Relaxed surfaces of Mg2V2O7 (P21/c)

Miller indices refer to the conventional cell with roughly a = 6.6 Å, b = 8.4 Å, c = 9.5 Å, beta = 100.6°. A slab's termination, or an adsorbate's site, needn't be the most stable one. Unless it was free, the lattice is the bulk crystal's, which may come from another functional.

A (010) slab with H added as an adsorbate (1 H, 8 Mg, 28 O and 8 V atoms, net moment 1 μB), relaxed in r2SCAN with the first 11 atoms held:
45
Lattice="6.6014 0 0 1.7566 9.2918 0 0 0 24.9962" pbc="T T F"
O 2.65 3.428 5.67
V 2.973 3.479 7.218
O 4.675 3.603 7.56
O 2.823 1.759 7.982
O 6.087 6.414 8.001
O 7.026 8.982 7.993
Mg 6.378 4.418 8.147
O 1.833 4.477 8.065
Mg 4.925 1.616 8.282
O 6.773 2.315 8.538
V 6.791 7.612 8.9
V 1.595 1.811 9.288
O 1.66 7.02 9.595
O 1.378 0.344 10.102
Mg 1.926 5.014 10.087
O 4.639 1.472 10.238
O 6.497 4.655 10.2
O 3.903 5.539 10.185
Mg 3.521 7.593 10.169
O 5.576 8.145 10.229
O 2.119 2.98 10.409
V 5.142 4.923 11.192
V 4.257 0.287 11.3
O 3.008 7.643 12.087
O 5.614 0.014 12.288
O 3.018 0.895 12.314
Mg 2.646 2.952 12.33
O 4.71 3.485 12.271
O 5.529 6.105 12.255
Mg 1.041 0.372 12.404
O 2.289 4.979 12.395
O 0.785 2.38 12.917
V 2.493 6.458 13.205
V 5.91 2.961 13.608
O 7.661 6.953 13.947
Mg 5.803 6.265 14.212
Mg 7.246 9.035 14.327
O 2.701 9.124 14.439
O 5.211 1.751 14.499
O 6.128 4.33 14.526
O 3.707 6.451 14.509
O 5.597 8.184 14.999
V 3.869 8.188 15.296
O 3.492 8.113 17.05
H 3.429 7.293 17.548

A (010) slab with H added as an adsorbate (1 H, 8 Mg, 28 O and 8 V atoms, net moment 1 μB), relaxed in r2SCAN with the first 11 atoms held:
45
Lattice="6.6014 0 0 1.7566 9.2918 0 0 0 24.9962" pbc="T T F"
O 2.65 3.428 5.67
V 2.973 3.479 7.218
O 4.675 3.603 7.56
O 2.823 1.759 7.982
O 6.087 6.414 8.001
O 7.026 8.982 7.993
Mg 6.378 4.418 8.147
O 1.833 4.477 8.065
Mg 4.925 1.616 8.282
O 6.773 2.315 8.538
V 6.791 7.612 8.9
V 1.594 1.808 9.289
O 1.661 7.025 9.595
O 1.382 0.338 10.106
Mg 1.916 5.013 10.076
O 4.647 1.48 10.237
O 6.492 4.659 10.202
O 3.883 5.537 10.196
Mg 3.527 7.585 10.17
O 5.589 8.149 10.238
O 2.122 2.979 10.406
V 5.134 4.926 11.201
V 4.279 0.293 11.301
O 2.982 7.628 12.094
O 5.631 0.062 12.318
O 3.036 0.88 12.304
Mg 2.682 2.945 12.319
O 4.699 3.513 12.265
O 5.504 6.129 12.26
Mg 1.058 0.379 12.403
O 2.231 4.989 12.408
O 0.853 2.355 12.925
V 2.449 6.459 13.207
V 6.016 3.052 13.607
O 7.618 6.967 13.947
Mg 5.759 6.283 14.204
Mg 7.238 9.008 14.311
O 2.697 9.122 14.44
O 3.662 6.411 14.534
O 5.109 1.689 14.636
O 6.087 4.397 14.584
O 5.526 8.249 14.96
V 3.823 8.123 15.295
H 5.063 1.954 15.56
O 3.492 8.091 16.847

A (010) slab with H added as an adsorbate (1 H, 8 Mg, 28 O and 8 V atoms, net moment 1 μB), relaxed in r2SCAN with the first 11 atoms held:
45
Lattice="6.6014 0 0 1.7566 9.2918 0 0 0 24.9962" pbc="T T F"
O 2.65 3.428 5.67
V 2.973 3.479 7.218
O 4.675 3.603 7.56
O 2.823 1.759 7.982
O 6.087 6.414 8.001
O 7.026 8.982 7.993
Mg 6.378 4.418 8.147
O 1.833 4.477 8.065
Mg 4.925 1.616 8.282
O 6.773 2.315 8.538
V 6.791 7.612 8.9
V 1.595 1.811 9.289
O 1.661 7.027 9.597
O 1.382 0.344 10.11
Mg 1.914 5.017 10.076
O 4.661 1.476 10.243
O 6.492 4.65 10.196
O 3.883 5.548 10.213
Mg 3.523 7.594 10.173
O 5.585 8.15 10.233
O 2.126 2.984 10.402
V 5.144 4.941 11.205
V 4.285 0.287 11.302
O 2.99 7.631 12.101
O 5.638 0.039 12.313
O 3.043 0.886 12.304
Mg 2.677 2.955 12.313
O 4.691 3.554 12.276
O 5.559 6.141 12.253
Mg 1.07 0.373 12.416
O 2.222 5 12.419
O 0.845 2.362 12.923
V 2.448 6.467 13.216
V 5.92 2.839 13.6
O 7.633 6.975 13.99
Mg 5.763 6.323 14.174
Mg 7.241 9.054 14.353
O 5.129 1.728 14.55
O 3.68 6.413 14.527
O 2.707 9.129 14.452
O 6.107 4.425 14.666
O 5.532 8.25 14.964
V 3.829 8.124 15.302
H 6.507 4.238 15.521
O 3.496 8.068 16.852

A (010) slab with H added as an adsorbate (1 H, 8 Mg, 28 O and 8 V atoms, net moment 1 μB), relaxed in r2SCAN with the first 11 atoms held:
45
Lattice="6.6014 0 0 1.7566 9.2918 0 0 0 24.9962" pbc="T T F"
O 2.65 3.428 5.67
V 2.973 3.479 7.218
O 4.675 3.603 7.56
O 2.823 1.759 7.982
O 6.087 6.414 8.001
O 7.026 8.982 7.993
Mg 6.378 4.418 8.147
O 1.833 4.477 8.065
Mg 4.925 1.616 8.282
O 6.773 2.315 8.538
V 6.791 7.612 8.9
V 1.593 1.805 9.284
O 1.654 7.024 9.613
O 1.366 0.342 10.114
Mg 1.924 5.018 10.104
O 4.636 1.474 10.238
O 6.495 4.639 10.188
O 3.911 5.557 10.193
Mg 3.515 7.593 10.196
O 5.567 8.151 10.221
O 2.117 2.974 10.399
V 5.154 4.933 11.188
V 4.242 0.288 11.296
O 3.051 7.664 12.136
O 5.582 6.102 12.248
O 5.599 0 12.279
Mg 1.021 0.372 12.35
O 3.01 0.906 12.314
Mg 2.637 2.969 12.317
O 4.701 3.497 12.269
O 2.245 4.985 12.333
O 0.787 2.365 12.924
V 2.511 6.433 13.205
V 5.901 2.963 13.592
O 7.708 6.969 13.973
Mg 5.835 6.255 14.222
Mg 7.174 9.006 14.311
O 5.221 1.748 14.496
O 6.162 4.312 14.514
O 3.72 6.307 14.465
O 2.638 9.275 14.488
H 0.987 0.861 14.877
O 5.589 8.136 15.003
V 3.869 8.008 15.438
O 3.386 7.854 16.942

A (010) slab with H added as an adsorbate (1 H, 8 Mg, 28 O and 8 V atoms, net moment 1 μB), relaxed in r2SCAN with the first 11 atoms held:
45
Lattice="6.6014 0 0 1.7566 9.2918 0 0 0 24.9962" pbc="T T F"
O 2.65 3.428 5.67
V 2.973 3.479 7.218
O 4.675 3.603 7.56
O 2.823 1.759 7.982
O 6.087 6.414 8.001
O 7.026 8.982 7.993
Mg 6.378 4.418 8.147
O 1.833 4.477 8.065
Mg 4.925 1.616 8.282
O 6.773 2.315 8.538
V 6.791 7.612 8.9
V 1.595 1.81 9.288
O 1.66 7.02 9.595
O 1.378 0.343 10.101
Mg 1.926 5.014 10.089
O 4.639 1.472 10.238
O 6.496 4.654 10.2
O 3.903 5.54 10.185
Mg 3.52 7.594 10.168
O 5.576 8.145 10.228
O 2.119 2.98 10.408
V 5.142 4.925 11.191
V 4.256 0.286 11.3
O 3.006 7.643 12.086
O 5.612 0.013 12.288
O 3.017 0.894 12.314
Mg 2.645 2.951 12.329
O 4.708 3.487 12.271
O 5.53 6.107 12.255
Mg 1.039 0.373 12.404
O 2.285 4.98 12.391
O 0.783 2.38 12.914
V 2.491 6.457 13.202
V 5.909 2.961 13.606
O 7.66 6.952 13.947
Mg 5.804 6.262 14.212
Mg 7.249 9.035 14.328
O 2.698 9.129 14.439
O 5.209 1.751 14.497
O 6.129 4.329 14.526
O 3.707 6.447 14.504
O 5.596 8.189 15.001
V 3.87 8.186 15.286
O 3.474 8.054 17.035
H 3.317 7.211 17.471

A (010) slab (8 Mg, 28 O and 8 V atoms), relaxed in r2SCAN with the first 11 atoms held:
44
Lattice="6.6014 0 0 1.7566 9.2918 0 0 0 24.9962" pbc="T T F"
O 2.65 3.428 5.67
V 2.973 3.479 7.218
O 4.675 3.603 7.56
O 2.823 1.759 7.982
O 6.087 6.414 8.001
O 7.026 8.982 7.993
Mg 6.378 4.418 8.147
O 1.833 4.477 8.065
Mg 4.925 1.616 8.282
O 6.773 2.315 8.538
V 6.791 7.612 8.9
V 1.595 1.81 9.288
O 1.661 7.021 9.594
O 1.379 0.341 10.1
Mg 1.923 5.015 10.081
O 4.65 1.467 10.239
O 6.495 4.657 10.199
O 3.897 5.541 10.191
Mg 3.522 7.594 10.166
O 5.578 8.143 10.23
O 2.121 2.982 10.407
V 5.143 4.93 11.192
V 4.264 0.284 11.304
O 2.999 7.627 12.088
O 5.616 0.011 12.297
O 3.019 0.896 12.305
Mg 2.643 2.949 12.33
O 4.7 3.498 12.267
O 5.529 6.114 12.256
Mg 1.044 0.369 12.413
O 2.256 4.987 12.395
O 0.783 2.376 12.9
V 2.473 6.456 13.206
V 5.914 2.966 13.597
O 7.653 6.961 13.959
Mg 5.805 6.26 14.212
Mg 7.258 9.064 14.35
O 2.713 9.125 14.427
O 5.21 1.768 14.496
O 6.148 4.336 14.504
O 3.702 6.404 14.511
O 5.555 8.247 14.935
V 3.852 8.125 15.274
O 3.526 8.074 16.821
